Relaxed crystal structures

TlHgCl2 (I4/mmm), relaxed in r2SCAN+rVV10:
{"group": "I4/mmm", "cell": {"a": 4.297, "c": 24.388}, "sites": [["Hg", "4e", 0, 0, 0.0527], ["Cl", "4e", 0, 0, 0.158], ["Tl", "4e", 0, 0, 0.3105], ["Cl", "4e", 0, 0, 0.4244]]}

TlAuCl2 (Pnma), relaxed in r2SCAN+rVV10:
{"group": "Pnma", "cell": {"a": 8.342, "b": 5.735, "c": 8.931}, "sites": [["Tl", "4c", 0.8227, 0.25, 0.4653], ["Au", "4c", 0.3994, 0.25, 0.5489], ["Cl", "4c", 0.202, 0.25, 0.3684], ["Cl", "4c", 0.5682, 0.25, 0.7498]]}

Tl2PbCl4 (I-42d), relaxed in r2SCAN+rVV10:
{"group": "I-42d", "cell": {"a": 9.075, "c": 9.416}, "sites": [["Pb", "4a", 0, 0, 0], ["Tl", "8d", 0.6122, 0.25, 0.125], ["Cl", "16e", 0.93, 0.1864, 0.2895]]}
